Relaxed surfaces of Ti5ON4 (Immm)

Miller indices refer to the conventional cell with roughly a = 3.0 Å, b = 4.3 Å, c = 15.1 Å. A slab's termination, or an adsorbate's site, needn't be the most stable one. Unless it was free, the lattice is the bulk crystal's, which may come from another functional.

A (105) slab (20 N, 5 O and 25 Ti atoms), relaxed in r2SCAN:
50
Lattice="4.2356 0 0 -2.1178 10.6075 0 0 0 23.316" pbc="T T F"
N 0 2.121 7.305
N 2.118 4.275 7.318
N 2.118 8.481 7.336
N 2.118 0.008 7.358
O 0 6.369 7.369
Ti 0 0.043 7.539
Ti 2.118 2.131 7.541
Ti 0 4.119 7.539
Ti 0 8.598 7.537
Ti 2.118 6.363 7.567
N 0 0.016 9.518
Ti 0 2.133 9.461
Ti 2.118 4.257 9.507
Ti 0 6.475 9.541
N 0 8.532 9.543
Ti 2.118 8.471 9.519
Ti 2.118 0.025 9.556
N 2.118 2.142 9.555
O 0 4.28 9.602
N 2.118 6.369 9.55
Ti 2.118 10.567 11.535
N 2.118 4.267 11.642
N 2.118 0.044 11.674
O 0 2.156 11.658
Ti 2.118 2.156 11.658
N 0 6.394 11.656
Ti 2.118 6.384 11.65
Ti 0 8.534 11.666
N 2.118 8.525 11.66
Ti 0 4.352 11.781
O 0 0.032 13.714
Ti 2.118 0.055 13.809
N 2.118 2.17 13.761
N 0 4.295 13.798
Ti 2.118 4.287 13.76
Ti 0 6.447 13.797
N 2.118 6.387 13.773
Ti 2.118 8.444 13.775
N 0 8.549 13.766
Ti 0 2.179 13.855
Ti 0 8.555 15.749
Ti 0 0.192 15.777
Ti 2.118 2.18 15.775
Ti 0 4.268 15.777
Ti 2.118 6.321 15.779
O 2.118 8.55 15.947
N 2.118 0.036 15.998
N 0 2.19 16.011
N 2.118 4.304 15.958
N 0 6.438 15.98

A (010) slab (20 N, 5 O and 25 Ti atoms), relaxed in r2SCAN:
50
Lattice="2.9942 0 0 0 15.0314 0 0 0 23.1713" pbc="T T F"
O 1.497 7.516 7.237
N 1.497 1.492 7.292
N 1.497 4.521 7.27
N 1.497 10.511 7.27
N 1.497 13.539 7.292
Ti 0 0 7.479
Ti 0 2.989 7.466
Ti 0 5.914 7.489
Ti 0 9.117 7.489
Ti 0 12.043 7.466
Ti 1.497 7.516 9.4
O 0 0 9.5
Ti 1.497 1.576 9.464
N 0 3.01 9.473
Ti 1.497 4.52 9.461
N 0 6.017 9.493
N 0 9.014 9.493
Ti 1.497 10.512 9.461
N 0 12.021 9.473
Ti 1.497 13.456 9.464
Ti 0 0 11.586
N 1.497 1.489 11.586
Ti 0 2.998 11.586
N 1.497 4.504 11.586
Ti 0 5.925 11.586
O 1.497 7.516 11.586
Ti 0 9.106 11.586
N 1.497 10.527 11.586
Ti 0 12.034 11.586
N 1.497 13.542 11.586
O 0 0 13.671
Ti 1.497 1.576 13.708
N 0 3.01 13.698
Ti 1.497 4.52 13.71
N 0 6.017 13.678
N 0 9.014 13.678
Ti 1.497 10.512 13.71
N 0 12.021 13.698
Ti 1.497 13.456 13.708
Ti 1.497 7.516 13.771
Ti 0 0 15.693
Ti 0 2.989 15.705
Ti 0 5.914 15.683
Ti 0 9.117 15.683
Ti 0 12.043 15.705
N 1.497 1.492 15.88
N 1.497 4.521 15.901
O 1.497 7.516 15.934
N 1.497 10.511 15.901
N 1.497 13.539 15.88
